Relaxed structures: Ti2Ag3

Films of Ti2Ag3 with (110) faces were cut to different thicknesses. Each has the bulk's composition, and bare surfaces. The in-plane lattice was held at the bulk's, and all atoms relaxed.

The (110) surface of Ti2Ag3 (P4/nmm), 4.7 Å film, spin-polarized, relaxed in r2SCAN:
20
Lattice="15.175 0 0 0 4.7201 0 0 0 15.3536" pbc="T T F"
Ag 3.881 1.18 6.233
Ag 11.294 3.54 6.233
Ag 6.862 1.18 6.282
Ag 8.313 3.54 6.282
Ag 12.785 1.18 6.444
Ag 2.39 3.54 6.444
Ti 0.809 1.18 6.7
Ti 14.366 3.54 6.7
Ti 9.825 1.18 6.765
Ti 5.35 3.54 6.765
Ti 5.35 1.18 8.589
Ti 9.825 3.54 8.589
Ti 14.366 1.18 8.654
Ti 0.809 3.54 8.654
Ag 2.39 1.18 8.91
Ag 12.785 3.54 8.91
Ag 8.313 1.18 9.071
Ag 11.294 1.18 9.12
Ag 3.881 3.54 9.12
Ag 6.862 3.54 9.071

The (110) surface of Ti2Ag3 (P4/nmm), 4.7 Å film, spin-polarized, relaxed in PBEsol:
20
Lattice="14.8333 0 0 0 4.7073 0 0 0 15.3536" pbc="T T F"
Ag 3.796 1.177 6.328
Ag 6.707 1.177 6.326
Ag 8.127 3.53 6.326
Ag 11.038 3.53 6.328
Ag 12.496 1.177 6.449
Ag 2.338 3.53 6.449
Ti 0.834 1.177 6.748
Ti 9.574 1.177 6.729
Ti 5.259 3.53 6.729
Ti 14 3.53 6.748
Ti 5.259 1.177 8.625
Ti 14 1.177 8.606
Ti 0.834 3.53 8.606
Ti 9.574 3.53 8.625
Ag 2.338 1.177 8.905
Ag 12.496 3.53 8.905
Ag 8.127 1.177 9.027
Ag 11.038 1.177 9.025
Ag 3.796 3.53 9.025
Ag 6.707 3.53 9.027

The (110) surface of Ti2Ag3 (P4/nmm), 7.1 Å film, spin-polarized, relaxed in r2SCAN:
30
Lattice="15.175 0 0 0 4.7201 0 0 0 17.7073" pbc="T T F"
Ag 3.86 1.18 6.413
Ag 6.817 1.18 6.405
Ag 8.358 3.54 6.405
Ag 11.316 3.54 6.413
Ag 12.887 1.18 6.456
Ag 2.288 3.54 6.456
Ti 9.824 1.18 6.609
Ti 5.351 3.54 6.609
Ti 0.791 1.18 6.698
Ti 14.384 3.54 6.698
Ag 2.395 1.18 8.854
Ti 5.32 1.18 8.854
Ag 8.292 1.18 8.854
Ag 11.356 1.18 8.854
Ti 14.349 1.18 8.854
Ti 0.826 3.54 8.854
Ag 3.819 3.54 8.854
Ag 6.883 3.54 8.854
Ti 9.855 3.54 8.854
Ag 12.78 3.54 8.854
Ti 0.791 1.18 11.009
Ti 14.384 3.54 11.009
Ti 9.824 1.18 11.099
Ti 5.351 3.54 11.099
Ag 3.86 1.18 11.294
Ag 6.817 1.18 11.302
Ag 12.887 1.18 11.252
Ag 2.288 3.54 11.252
Ag 8.358 3.54 11.302
Ag 11.316 3.54 11.294

The (110) surface of Ti2Ag3 (P4/nmm), 7.1 Å film, spin-polarized, relaxed in PBEsol:
30
Lattice="14.8333 0 0 0 4.7073 0 0 0 17.7073" pbc="T T F"
Ag 3.788 1.177 6.478
Ag 6.673 1.177 6.455
Ag 12.589 1.177 6.473
Ag 2.245 3.53 6.473
Ag 8.16 3.53 6.455
Ag 11.045 3.53 6.478
Ti 9.599 1.177 6.566
Ti 5.235 3.53 6.566
Ti 0.785 1.177 6.684
Ti 14.048 3.53 6.684
Ag 2.322 1.177 8.854
Ti 5.227 1.177 8.854
Ag 8.134 1.177 8.854
Ag 11.063 1.177 8.854
Ti 14.022 1.177 8.854
Ti 0.811 3.53 8.854
Ag 3.771 3.53 8.854
Ag 6.7 3.53 8.854
Ti 9.606 3.53 8.854
Ag 12.511 3.53 8.854
Ti 0.785 1.177 11.023
Ti 14.048 3.53 11.023
Ti 9.599 1.177 11.141
Ti 5.235 3.53 11.141
Ag 3.788 1.177 11.229
Ag 12.589 1.177 11.234
Ag 2.245 3.53 11.234
Ag 11.045 3.53 11.229
Ag 6.673 1.177 11.252
Ag 8.16 3.53 11.252

The (110) surface of Ti2Ag3 (P4/nmm), 9.4 Å film, spin-polarized, relaxed in r2SCAN:
40
Lattice="15.175 0 0 0 4.7201 0 0 0 20.0609" pbc="T T F"
Ag 3.824 1.18 6.319
Ag 6.858 1.18 6.33
Ag 8.317 3.54 6.33
Ag 11.351 3.54 6.319
Ag 12.866 1.18 6.548
Ag 2.309 3.54 6.548
Ti 9.847 1.18 6.599
Ti 5.328 3.54 6.599
Ti 0.778 1.18 6.658
Ti 14.397 3.54 6.658
Ti 5.354 1.18 8.647
Ti 9.821 3.54 8.647
Ag 2.364 1.18 8.815
Ag 12.811 3.54 8.815
Ag 8.352 1.18 8.904
Ti 14.37 1.18 8.883
Ti 0.805 3.54 8.883
Ag 6.824 3.54 8.904
Ag 11.267 1.18 8.977
Ag 3.908 3.54 8.977
Ag 3.908 1.18 11.084
Ag 11.267 3.54 11.084
Ti 0.805 1.18 11.178
Ag 6.824 1.18 11.157
Ag 12.811 1.18 11.245
Ag 2.364 3.54 11.245
Ag 8.352 3.54 11.157
Ti 14.37 3.54 11.178
Ti 9.821 1.18 11.414
Ti 5.354 3.54 11.414
Ti 14.397 1.18 13.402
Ti 0.778 3.54 13.402
Ag 2.309 1.18 13.513
Ti 5.328 1.18 13.462
Ti 9.847 3.54 13.462
Ag 12.866 3.54 13.513
Ag 8.317 1.18 13.731
Ag 11.351 1.18 13.742
Ag 3.824 3.54 13.742
Ag 6.858 3.54 13.731

The (110) surface of Ti2Ag3 (P4/nmm), 9.4 Å film, spin-polarized, relaxed in PBEsol:
40
Lattice="14.8333 0 0 0 4.7073 0 0 0 20.0609" pbc="T T F"
Ag 3.764 1.177 6.434
Ag 6.695 1.177 6.399
Ag 8.138 3.53 6.399
Ag 11.07 3.53 6.434
Ti 9.606 1.177 6.544
Ag 12.581 1.177 6.541
Ag 2.253 3.53 6.541
Ti 5.227 3.53 6.544
Ti 0.785 1.177 6.698
Ti 14.048 3.53 6.698
Ti 5.249 1.177 8.713
Ti 9.584 3.53 8.713
Ag 2.312 1.177 8.868
Ag 8.158 1.177 8.882
Ag 11.005 1.177 8.916
Ti 14.033 1.177 8.873
Ti 0.8 3.53 8.873
Ag 3.829 3.53 8.916
Ag 6.675 3.53 8.882
Ag 12.521 3.53 8.868
Ag 3.829 1.177 11.145
Ag 11.005 3.53 11.145
Ti 0.8 1.177 11.188
Ag 6.675 1.177 11.179
Ag 12.521 1.177 11.193
Ag 2.312 3.53 11.193
Ag 8.158 3.53 11.179
Ti 14.033 3.53 11.188
Ti 9.584 1.177 11.348
Ti 5.249 3.53 11.348
Ti 14.048 1.177 13.363
Ti 0.785 3.53 13.363
Ag 2.253 1.177 13.52
Ti 5.227 1.177 13.517
Ti 9.606 3.53 13.517
Ag 12.581 3.53 13.52
Ag 11.07 1.177 13.627
Ag 3.764 3.53 13.627
Ag 8.138 1.177 13.662
Ag 6.695 3.53 13.662
